Relaxed structures from a DFT study of these cases:
- N on O's site with added H near the interface of amorphous Al2O3 on amorphous InGaZnO4
- N on O's site near the interface of amorphous Al2O3 on amorphous InGaZnO4

They can include metastable forms and reference structures, such as a clean host or a free molecule. Learned potentials proposed many of the starting structures, and made any amorphous part.

A periodic cell (Al52Ga20In20NO157Zn20, charge +2, net moment 1 μB), relaxed in r2SCAN:
270
Lattice="11 0 0 0 11 0 0 0 25.6374" pbc="T T T"
O 7.578 9.413 0.24
O 0.386 10.024 0.281
In 2.535 3.894 0.452
Zn 3.434 0.552 0.702
O 5.783 7.103 0.676
Zn 6.614 10.911 0.841
In 9.483 9.269 1.032
O 5.742 3.121 1.103
Ga 5.663 5.199 1.051
In 3.658 7.495 1.089
O 1.479 7.774 1.149
O 9.166 4.151 1.231
In 0.15 6.159 1.171
O 3.821 5.355 1.254
Zn 10.774 3.07 1.538
O 10.969 1.177 1.649
O 2.943 2.187 1.648
O 3.437 9.816 1.601
Zn 1.546 9.626 1.896
O 0.927 4.489 2.215
O 9.394 6.559 2.319
O 5.921 0.269 2.594
Ga 6.007 2.151 2.605
O 8.827 10.594 2.629
N 9.599 7.831 2.673
O 6.43 5.339 2.835
Zn 8.238 4.37 2.96
O 4.41 7.671 3.098
Ga 10.395 0.389 3.199
O 7.667 2.414 3.249
Ga 2.887 2.071 3.464
O 0.496 9.821 3.52
In 4.327 9.849 3.538
O 1.158 6.823 3.717
O 4.7 2.645 3.855
Ga 1.387 4.936 3.964
O 2.967 0.371 4.089
Zn 4.995 4.689 4.054
In 6.253 7.211 4.129
Ga 10.844 8.057 4.118
In 7.471 10.704 4.208
O 1.698 3.049 4.422
Zn 3.012 7.151 4.443
O 9.321 4.143 4.591
O 3.226 5.211 4.582
O 6.038 9.281 4.639
O 10.232 1.279 4.767
Zn 8.47 2.346 5.018
O 8.035 7.007 5.132
Zn 1.74 10.215 5.051
O 3.149 8.888 5.228
O 6.211 4.134 5.54
Ga 5.48 2.444 5.616
Zn 10.971 3.071 5.591
O 6.775 1.155 5.695
O 0.786 4.983 5.814
O 10.756 8.268 5.899
O 8.606 10.21 5.928
O 5.202 6.704 5.963
In 8.273 5.136 6.053
In 2.66 4.118 6.406
O 3.919 2.306 6.552
In 4.669 8.509 6.744
Zn 0.283 6.526 6.825
In 8.744 8.276 6.777
O 1.012 10.734 6.772
In 9.986 0.469 6.949
O 9.371 2.525 6.892
Zn 2.473 1.057 7.16
O 1.249 2.673 7.202
O 4.545 10.543 7.235
Zn 5.626 5.435 7.431
O 9.437 6.324 7.471
O 1.743 7.498 7.623
In 6.622 10.923 7.556
O 6.891 8.782 7.751
Ga 0.924 9.131 7.801
O 7.396 4.537 7.863
O 3.981 4.494 7.97
O 8.451 0.411 8.459
O 6.04 1.908 8.487
Ga 4.355 2.725 8.526
O 10.188 9 8.502
In 8.037 2.643 8.563
O 4.279 8.353 8.859
O 3.272 1.195 9.005
In 0.289 3.135 8.986
Ga 3.957 10.249 9.047
Zn 8.494 5.606 9.098
O 2.067 9.757 9.213
O 10.932 1.07 9.284
O 5.921 6.146 9.324
Zn 2.422 7.512 9.432
O 9.462 3.886 9.64
In 6.288 8.211 9.715
Zn 1.627 0.439 10.013
O 5.611 10.448 9.973
O 1.786 3.971 10.055
Ga 10.048 7.977 10.087
O 8.326 7.184 10.233
In 9.375 0.241 10.438
O 4.567 3.393 10.361
Ga 4.748 5.274 10.417
O 0.518 6.96 10.392
Zn 6 1.38 10.511
O 7.911 1.793 10.632
O 3.249 6.411 10.758
Ga 2.915 3 11.23
O 9.791 9.405 11.289
O 2.096 1.402 11.576
In 1.256 5.403 11.638
In 9.13 3.059 11.743
O 3.377 9.316 11.815
Zn 7.516 6.409 11.992
Ga 4.216 7.507 12.007
O 5.905 8.457 11.967
O 5.436 5.92 12.08
O 5.141 1.272 12.23
Zn 5.009 10.348 12.189
O 10.968 3.715 12.252
O 10.077 1.053 12.396
O 8.094 4.676 12.456
O 2.853 4.213 12.573
Ga 0.871 1.242 12.924
Ga 9.802 8.949 13.082
O 8.292 7.814 13.249
Ga 2.27 9.107 13.283
O 0.527 8.27 13.418
Zn 4.36 4.888 13.477
O 3.22 7.326 13.514
Ga 5.931 2.015 13.669
O 7.808 2.2 13.716
O 0.62 5.607 13.671
Ga 6.668 8.491 13.79
O 1.465 10.747 13.825
O 5.875 3.816 14.038
O 6.237 10.242 14.036
Al 0.04 4.002 14.066
Al 7.711 4.104 14.082
O 0.782 2.391 14.32
O 9.506 10.022 14.545
Al 0.635 6.995 14.66
In 9.276 1.123 14.806
O 9.4 3.816 14.844
O 7.433 5.607 15.069
O 3.057 9.244 15.079
O 5.711 7.638 15.23
Al 3.614 7.525 15.322
O 5.317 1.471 15.369
O 4.107 5.705 15.354
O 10.178 7.265 15.595
Al 1.872 10.447 15.572
Al 6.157 10.942 15.653
O 3.03 3.387 15.773
O 1.953 6.788 15.769
Al 5.8 5.728 15.858
O 0.641 4.243 16.029
Al 9.797 9.015 16.009
Al 1.364 2.498 16.054
Al 2.427 5.046 16.053
Al 8.623 6.519 16.059
O 7.802 0.318 16.222
O 2.197 0.977 16.279
O 8.164 8.289 16.335
Al 4.57 2.778 16.383
O 0.428 9.682 16.362
O 10.486 1.877 16.505
Al 9.793 3.593 16.674
O 5.709 4.127 16.798
O 5.509 9.777 16.799
Al 6.498 8.252 16.931
O 8.049 2.816 17.229
O 8.921 5.165 17.201
O 3.95 7.679 17.277
O 6.649 6.419 17.382
Al 7.267 4.333 17.616
O 2.701 10.163 17.722
Al 7.869 1.159 17.776
O 2.49 5.204 17.824
Al 4.165 9.323 17.843
O 4.246 1.923 17.887
O 1.509 2.571 18.034
Al 2.594 1.031 18.117
Al 0.96 9.578 18.074
Al 2.717 6.873 18.298
O 10.296 3.523 18.513
Al 10.854 1.789 18.624
Al 1.16 4.292 18.644
O 1.353 7.935 18.556
O 10.179 9.091 18.59
O 6.459 0.541 18.671
O 6.757 8.525 18.714
O 0.835 0.207 18.829
O 9.283 0.823 18.773
O 0.127 5.724 19
Al 7.209 6.814 19.141
O 7.46 4.713 19.337
Al 9.449 5.042 19.259
Al 10.693 7.441 19.305
Al 5.049 1.492 19.421
O 8.939 6.824 19.358
O 4.556 9.344 19.632
Al 9.463 10.305 19.659
Al 6.377 9.972 19.792
O 3.333 0.855 19.875
O 3.489 6.734 19.897
O 1.965 4.201 20.288
O 5.961 6.396 20.341
O 0.432 1.927 20.448
O 5.9 2.804 20.397
O 7.982 10.164 20.533
Al 0.948 0.206 20.713
Al 6.11 4.629 20.724
Al 4.84 7.762 20.713
O 5.552 0.327 20.916
O 2.034 9.753 20.852
O 9.71 4.711 21.033
Al 2.979 5.467 21.007
O 0.087 7.487 21.037
Al 3.725 10.428 20.958
O 10.421 10.38 21.094
Al 1.36 2.991 21.433
O 6.2 8.75 21.476
O 4.395 4.574 21.637
Al 6.476 1.673 21.699
Al 0.116 5.772 21.829
Al 1.664 8.163 21.767
O 3.635 8.277 21.988
O 1.895 6.314 22.09
Al 7.63 9.502 22.123
O 8.172 2.125 22.16
Al 8.728 3.874 22.22
O 7.148 4.736 22.243
O 2.745 2.391 22.413
O 0.991 0.454 22.545
O 0.611 4.04 22.577
O 3.853 10.881 22.804
Al 4.141 3.337 22.88
Al 10.638 10.202 22.859
O 9.101 9.014 22.989
O 5.576 2.281 23.12
O 7.071 10.98 23.126
Al 2.462 0.859 23.299
O 10.217 6.02 23.33
O 0.797 8.854 23.307
Al 6.619 5.729 23.624
O 5.091 6.457 23.582
Al 4.168 7.898 23.61
Al 8.38 1.181 23.709
Al 5.348 10.748 23.746
Al 9.424 7.457 23.825
O 9.259 3.716 23.931
O 9.916 0.414 24.16
Al 0.008 4.205 24.191
O 7.694 7.07 24.172
O 5.419 9.06 24.265
O 4.028 3.396 24.648
O 2.889 8.072 24.78
O 2.089 0.729 24.976
Al 5.619 2.514 25.019
O 6.66 4.615 25.044
Al 1.114 8.457 25.042
O 7.508 1.926 25.093
O 0.365 2.722 25.247
O 1.075 5.197 25.218
Al 6.621 8.103 25.173
O 5.189 0.696 25.28
Ga 8.207 3.633 25.447
O 10.312 7.732 25.352
Al 0.343 0.888 25.453

A periodic cell (Al52Ga20In20NO157Zn20, charge +1), relaxed in r2SCAN:
270
Lattice="11 0 0 0 11 0 0 0 25.6374" pbc="T T T"
O 7.604 9.458 0.121
O 0.391 10.03 0.213
In 2.499 3.88 0.463
O 5.763 7.114 0.62
Zn 3.493 0.562 0.718
Zn 6.839 0.026 0.869
Ga 5.628 5.223 1.046
In 3.664 7.535 1.042
In 9.457 9.184 1.024
O 5.773 3.157 1.106
O 1.507 7.809 1.15
O 3.789 5.375 1.222
In 0.223 6.2 1.333
O 9.016 3.957 1.373
Zn 10.73 3.075 1.511
O 0.032 1.184 1.586
O 3.363 9.827 1.591
O 2.992 2.202 1.691
Zn 1.478 9.671 1.859
O 9.325 6.546 2.104
O 0.952 4.395 2.254
O 5.711 0.298 2.422
O 8.67 10.761 2.365
Ga 5.853 2.149 2.592
N 9.26 7.901 2.692
O 6.344 5.423 2.845
Zn 8.3 5.078 2.856
Ga 10.29 0.351 3.019
O 4.333 7.679 3.074
O 7.395 1.996 3.544
Ga 2.832 2.075 3.499
O 0.369 9.831 3.46
In 4.236 9.881 3.518
O 0.925 6.736 3.631
O 4.634 2.686 3.906
Ga 1.295 4.879 4.022
Ga 10.602 8.061 3.999
Zn 4.949 4.725 4.067
In 7.337 10.876 4.096
O 2.884 0.385 4.151
Zn 2.807 7.153 4.177
In 6.113 7.324 4.248
O 9.338 4.463 4.392
O 10.299 1.354 4.54
Zn 8.792 2.656 4.537
O 1.695 3.042 4.548
O 5.979 9.38 4.514
O 3.157 5.251 4.575
Zn 1.557 10.235 5.007
O 2.901 8.843 5.083
O 7.855 6.929 5.235
O 8.706 10.075 5.493
Ga 5.537 2.438 5.618
O 6.161 4.179 5.57
Zn 0.118 3.044 5.825
O 10.694 8.237 5.818
O 6.539 0.957 5.852
O 0.817 4.992 5.924
In 8.295 5.077 6.072
O 5.043 6.822 6.088
In 2.729 4.128 6.444
In 9.814 0.492 6.479
O 3.977 2.339 6.632
O 9.334 2.636 6.613
In 8.678 8.279 6.665
Zn 0.299 6.622 6.772
O 0.884 10.804 6.768
In 3.9 8.329 6.874
Zn 2.591 0.982 7.182
O 1.34 2.652 7.348
O 4.151 10.434 7.275
Zn 5.64 5.471 7.402
O 9.462 6.357 7.476
O 1.782 7.714 7.614
In 6.352 10.863 7.611
O 7.402 4.511 7.87
O 7.065 8.89 7.863
Ga 0.843 9.31 7.902
O 4.005 4.534 8.044
O 8.471 0.455 8.116
In 8.076 2.582 8.428
O 6.056 1.904 8.567
Ga 4.379 2.746 8.589
O 10.143 9.088 8.637
O 4.204 8.357 9.008
O 3.295 1.207 9.132
In 0.362 3.105 9.141
Zn 8.552 5.546 9.081
Ga 3.883 10.252 9.168
O 5.934 6.173 9.296
O 1.975 9.789 9.354
O 10.976 1.12 9.612
O 9.445 3.777 9.573
Zn 2.319 7.622 9.57
In 6.296 8.205 9.685
O 5.67 10.447 9.806
In 9.355 10.928 9.973
O 1.904 3.966 10.102
Ga 10.038 7.912 10.146
Zn 1.67 0.478 10.219
O 8.364 7.092 10.258
O 4.635 3.43 10.41
Ga 4.754 5.307 10.383
O 0.551 6.943 10.38
Zn 6.1 1.301 10.524
O 8.049 1.505 10.55
O 3.256 6.439 10.786
Ga 3.019 2.996 11.305
O 9.808 9.392 11.304
In 1.354 5.403 11.642
In 9.146 2.813 11.73
O 2.207 1.425 11.759
O 5.914 8.531 11.943
O 3.388 9.378 11.854
O 5.49 5.965 12.048
Zn 7.572 6.297 11.983
Ga 4.259 7.546 11.996
O 10.951 3.722 12.091
O 5.211 1.269 12.225
O 8.148 4.537 12.392
Zn 5.005 10.368 12.374
O 2.922 4.251 12.606
O 10.149 1.131 12.798
Ga 0.972 1.284 13.109
Ga 9.822 8.934 13.096
O 8.317 7.764 13.209
Ga 2.293 9.119 13.339
O 0.566 8.248 13.416
Zn 4.421 4.957 13.476
O 3.282 7.34 13.513
Ga 5.946 2.051 13.685
O 0.635 5.574 13.665
O 7.809 2.193 13.755
Ga 6.711 8.46 13.764
Al 10.995 3.976 13.855
O 1.512 10.747 13.941
O 5.909 3.85 14.028
O 6.257 10.215 14.045
Al 7.774 4.077 14.059
O 1.013 2.63 14.334
O 9.505 9.93 14.583
Al 0.668 6.961 14.66
In 9.307 1.055 14.802
O 9.49 3.856 14.819
O 7.484 5.591 15.035
O 3.121 9.233 15.103
O 5.761 7.629 15.213
Al 3.675 7.516 15.332
O 5.33 1.46 15.368
O 4.165 5.708 15.372
O 10.222 7.22 15.606
O 2.001 6.767 15.748
Al 1.953 10.427 15.683
Al 6.186 10.935 15.657
O 3.08 3.406 15.849
Al 5.861 5.688 15.852
Al 9.844 8.963 16.045
Al 1.401 2.535 16.105
Al 2.499 5.057 16.118
Al 8.661 6.479 16.062
O 7.83 0.278 16.221
O 2.238 1.004 16.303
O 10.542 1.876 16.416
Al 4.603 2.756 16.42
O 0.708 4.266 16.406
O 8.21 8.241 16.359
O 0.467 9.652 16.392
Al 9.863 3.578 16.674
O 5.764 4.091 16.793
O 5.542 9.765 16.793
Al 6.532 8.233 16.924
O 8.089 2.764 17.197
O 8.928 5.12 17.193
O 3.991 7.683 17.283
O 6.669 6.404 17.367
Al 7.314 4.265 17.622
O 2.722 10.149 17.683
Al 7.912 1.123 17.774
Al 4.204 9.326 17.846
O 4.287 1.895 17.915
O 2.615 5.227 17.88
O 1.535 2.529 18.11
Al 0.981 9.558 18.108
Al 2.621 1.027 18.151
Al 2.779 6.891 18.335
O 10.27 3.467 18.546
Al 1.147 4.316 18.489
O 1.389 7.919 18.566
O 10.199 9.061 18.592
O 6.497 0.515 18.668
Al 10.895 1.783 18.718
O 6.787 8.508 18.705
O 9.334 0.789 18.761
O 0.869 0.184 18.862
O 0.103 5.717 18.895
Al 7.226 6.791 19.125
O 7.482 4.673 19.334
Al 9.465 5.008 19.268
Al 10.706 7.404 19.287
Al 5.086 1.453 19.447
O 8.948 6.795 19.368
O 4.587 9.331 19.625
Al 9.498 10.281 19.667
Al 6.41 9.95 19.795
O 3.365 0.808 19.889
O 3.514 6.756 19.936
O 1.888 4.255 20.265
O 5.979 6.37 20.318
O 5.932 2.776 20.404
O 0.441 1.897 20.506
O 8.014 10.158 20.533
Al 0.984 0.183 20.747
Al 6.126 4.605 20.719
Al 4.882 7.744 20.726
O 2.047 9.721 20.832
O 5.589 0.305 20.917
O 9.744 4.692 21.04
Al 2.977 5.454 20.988
O 0.127 7.434 21.009
Al 3.747 10.372 20.988
O 10.451 10.359 21.102
Al 1.357 3.027 21.426
O 6.247 8.727 21.454
O 4.393 4.547 21.594
Al 6.496 1.656 21.725
Al 0.155 5.753 21.837
Al 1.68 8.149 21.761
O 3.677 8.339 21.972
O 1.943 6.318 22.116
Al 7.651 9.503 22.125
O 8.192 2.138 22.182
Al 8.746 3.889 22.247
O 7.164 4.742 22.234
O 2.748 2.404 22.39
O 1.037 0.407 22.569
O 0.632 4.051 22.614
O 3.881 10.902 22.807
Al 4.142 3.348 22.877
Al 10.656 10.187 22.872
O 9.117 9.008 22.982
O 5.591 2.317 23.119
O 7.074 10.993 23.107
Al 2.495 0.882 23.307
O 10.227 6.015 23.317
O 0.806 8.824 23.277
O 5.087 6.443 23.489
Al 6.623 5.734 23.614
Al 4.173 7.888 23.589
Al 8.392 1.176 23.715
Al 9.435 7.451 23.828
Al 5.359 10.745 23.776
O 9.243 3.755 23.978
O 9.937 0.434 24.126
Al 10.996 4.266 24.221
O 7.697 7.072 24.16
O 5.417 9.046 24.236
O 4.012 3.399 24.648
O 2.883 8.057 24.742
O 2.133 0.789 24.987
Al 5.602 2.515 25.017
O 6.644 4.623 25.035
Al 1.101 8.442 25.025
O 7.512 1.893 25.109
O 0.378 2.755 25.234
Al 6.638 8.132 25.159
O 5.202 0.717 25.267
O 1.035 5.235 25.297
O 10.348 7.736 25.317
Al 0.371 0.896 25.418
Ga 8.168 3.619 25.484

A periodic cell (Al52Ga20In20NO157Zn20, charge -1), relaxed in r2SCAN:
270
Lattice="11 0 0 0 11 0 0 0 25.6374" pbc="T T T"
O 7.633 9.503 0.158
O 0.249 9.908 0.244
Ga 8.033 3.704 0.332
In 2.681 4.054 0.525
Zn 6.937 0.23 0.677
Zn 3.543 0.611 0.663
O 5.737 7.326 0.679
O 7.842 5.373 1.114
In 3.653 7.596 1.073
O 1.504 7.796 1.135
In 9.385 8.995 1.115
O 5.966 3.252 1.153
O 4.005 5.453 1.301
Ga 5.933 5.501 1.252
In 0.119 6.253 1.345
Zn 0.111 2.92 1.587
O 9.211 3.018 1.598
O 3.344 9.904 1.601
O 0.385 0.982 1.728
O 3.092 2.267 1.66
Zn 1.464 9.704 1.841
O 1.022 4.496 2.238
O 5.833 0.318 2.366
N 9.647 7.386 2.497
O 8.773 10.644 2.465
Ga 5.836 2.158 2.569
Zn 8.396 5.895 2.951
Ga 10.361 0.314 3.09
O 6.287 5.726 3.148
O 4.295 7.804 3.114
Ga 2.865 2.061 3.46
Zn 8.881 2.951 3.491
O 0.384 9.742 3.502
In 4.274 9.95 3.494
O 1.096 6.743 3.736
O 7.209 2.122 3.806
O 4.628 2.705 3.904
Ga 1.371 4.905 4.037
Ga 10.68 7.952 3.971
Zn 4.962 4.731 4.097
In 7.393 10.963 4.142
O 2.892 0.4 4.191
O 9.301 4.632 4.281
Zn 2.894 7.183 4.281
O 1.673 3.036 4.421
In 6.015 7.428 4.427
O 10.119 1.508 4.481
O 5.996 9.489 4.55
O 3.197 5.24 4.659
Zn 1.569 10.19 5.028
O 7.876 6.99 5.22
O 2.952 8.877 5.184
Ga 5.702 2.441 5.543
O 8.769 10.095 5.512
O 6.153 4.232 5.636
Zn 0.121 2.971 5.671
O 10.679 8.152 5.786
O 0.829 4.918 5.938
O 6.623 0.947 5.971
In 8.267 5.054 6.006
O 5.012 6.853 6.208
In 2.776 4.066 6.44
In 9.762 0.589 6.49
O 4.122 2.34 6.615
In 8.709 8.293 6.687
O 0.826 10.778 6.743
Zn 0.29 6.558 6.757
O 9.72 2.656 7.047
In 3.832 8.321 6.992
Zn 2.719 0.934 7.1
O 1.481 2.535 7.205
Zn 5.644 5.404 7.409
O 4.148 10.424 7.352
O 9.45 6.327 7.467
O 1.731 7.697 7.652
In 6.34 10.849 7.683
O 7.443 4.471 7.85
O 7.053 8.866 7.876
Ga 0.797 9.312 7.891
O 3.986 4.518 8.091
O 8.426 0.445 8.161
In 8.072 2.578 8.524
Ga 4.386 2.714 8.581
O 10.098 9.06 8.623
O 6.059 1.897 8.661
In 0.234 3.057 8.814
O 3.297 1.187 9.141
Zn 8.571 5.527 9.068
O 4.169 8.355 9.102
O 5.899 6.136 9.289
Ga 3.857 10.251 9.257
O 1.925 9.783 9.356
O 10.915 1.135 9.574
Zn 2.227 7.638 9.623
O 9.442 3.811 9.675
In 6.283 8.164 9.687
O 5.665 10.425 9.87
O 1.69 3.895 10.024
In 9.323 10.941 10.009
Zn 1.614 0.531 10.126
Ga 9.97 7.908 10.136
Ga 4.658 5.282 10.322
O 8.304 7.076 10.253
O 4.532 3.412 10.414
O 0.47 6.936 10.402
Zn 6.087 1.308 10.576
O 8.039 1.526 10.602
O 3.174 6.403 10.773
Ga 2.87 2.997 11.213
O 9.746 9.377 11.303
In 1.198 5.325 11.604
O 2.176 1.385 11.716
In 9.199 2.846 11.727
O 3.378 9.356 11.823
O 5.419 5.922 12.014
Zn 7.509 6.27 11.972
Ga 4.214 7.501 11.972
O 5.89 8.476 11.963
O 5.191 1.229 12.254
O 10.966 3.665 12.265
Zn 5.012 10.326 12.348
O 8.114 4.527 12.389
O 2.825 4.228 12.554
O 10.111 1.056 12.761
Ga 0.932 1.253 13.049
Ga 9.794 8.939 13.101
O 8.301 7.748 13.215
Ga 2.291 9.12 13.324
Zn 4.351 4.891 13.424
O 0.546 8.279 13.413
O 3.253 7.353 13.507
O 0.575 5.614 13.64
Ga 5.918 2.033 13.696
O 7.772 2.173 13.763
Ga 6.691 8.438 13.765
O 1.532 10.745 13.923
O 5.87 3.84 14.021
Al 7.752 4.05 14.047
Al 0.072 3.987 14.055
O 6.252 10.192 14.054
O 1 2.505 14.341
Al 0.65 6.985 14.644
O 9.492 9.935 14.593
In 9.305 1.069 14.782
O 9.442 3.784 14.828
O 7.473 5.577 15.016
O 3.123 9.23 15.107
O 5.737 7.602 15.21
O 4.13 5.693 15.341
Al 3.65 7.504 15.322
O 5.316 1.445 15.385
O 10.21 7.238 15.608
O 1.978 6.774 15.739
Al 1.956 10.433 15.665
Al 6.184 10.922 15.662
O 3.078 3.401 15.839
Al 5.835 5.678 15.809
Al 8.644 6.489 16.037
Al 1.414 2.518 16.087
O 0.67 4.264 16.079
Al 2.456 5.049 16.085
Al 9.833 8.976 16.06
O 7.827 0.296 16.213
O 2.255 0.998 16.318
O 8.187 8.247 16.34
Al 4.597 2.756 16.423
O 0.469 9.666 16.378
O 10.541 1.868 16.469
Al 9.829 3.572 16.655
O 5.752 4.096 16.771
O 5.525 9.741 16.78
Al 6.516 8.214 16.918
O 8.079 2.791 17.214
O 8.931 5.136 17.168
O 6.665 6.386 17.342
O 3.963 7.651 17.292
Al 7.297 4.308 17.602
O 2.724 10.151 17.691
Al 7.893 1.139 17.767
Al 4.188 9.301 17.839
O 4.291 1.933 17.937
O 2.525 5.207 17.859
O 1.54 2.584 18.068
Al 0.983 9.579 18.094
Al 2.631 1.048 18.156
Al 2.736 6.87 18.344
O 10.309 3.506 18.491
O 6.479 0.517 18.63
Al 10.878 1.788 18.638
Al 1.153 4.307 18.643
O 1.371 7.938 18.553
O 10.184 9.086 18.563
O 9.317 0.805 18.748
O 6.761 8.498 18.691
O 0.866 0.212 18.826
O 0.107 5.742 18.863
Al 7.207 6.783 19.127
Al 9.46 5.029 19.232
O 7.487 4.718 19.308
O 8.941 6.818 19.342
Al 10.694 7.426 19.274
Al 5.111 1.484 19.473
O 4.552 9.32 19.614
Al 9.469 10.295 19.655
Al 6.379 9.947 19.786
O 3.337 0.856 19.884
O 3.438 6.737 19.964
O 5.916 6.36 20.271
O 0.429 1.925 20.448
O 5.996 2.776 20.433
O 1.85 4.265 20.359
O 7.986 10.173 20.507
Al 0.961 0.206 20.721
Al 6.16 4.603 20.737
Al 4.848 7.745 20.73
O 2.034 9.751 20.818
O 5.562 0.317 20.865
O 9.817 4.669 20.952
O 0.122 7.454 20.997
Al 3.741 10.425 20.959
Al 2.951 5.471 21.083
O 10.431 10.371 21.082
O 6.226 8.733 21.422
Al 1.268 3.012 21.489
O 4.38 4.546 21.626
Al 6.611 1.625 21.805
Al 0.083 5.771 21.837
Al 1.659 8.182 21.77
O 3.627 8.32 21.971
Al 7.587 9.595 22.135
O 7.209 4.909 22.184
O 1.853 6.308 22.185
O 8.246 2.353 22.262
O 2.674 2.426 22.448
Al 8.859 4.219 22.399
O 0.989 0.465 22.526
O 0.505 4.023 22.691
O 3.848 10.927 22.76
Al 4.122 3.318 22.882
Al 10.593 10.239 22.874
O 6.99 0.09 22.975
O 9.056 9.05 22.989
O 5.542 2.279 23.086
O 9.781 5.933 23.072
Al 2.453 0.852 23.307
O 0.772 8.874 23.265
O 5.032 6.506 23.52
Al 6.541 5.72 23.634
Al 4.165 7.978 23.604
Al 5.351 10.901 23.727
Al 9.285 7.439 23.784
Al 8.74 1.765 23.885
O 10.001 0.532 24.165
O 9.307 3.567 24.195
O 7.576 7.11 24.186
O 5.399 9.172 24.209
Al 0.081 3.953 24.376
O 3.988 3.415 24.647
O 6.575 4.348 24.732
O 2.854 8.089 24.739
O 2.134 0.515 24.965
Al 5.702 2.699 24.968
Al 1.059 8.419 25.008
Al 6.6 8.253 25.148
O 5.202 0.842 25.242
O 7.544 1.892 25.21
O 10.325 7.614 25.213
O 0.58 2.554 25.308
O 0.946 5.154 25.334
Al 0.421 0.732 25.489
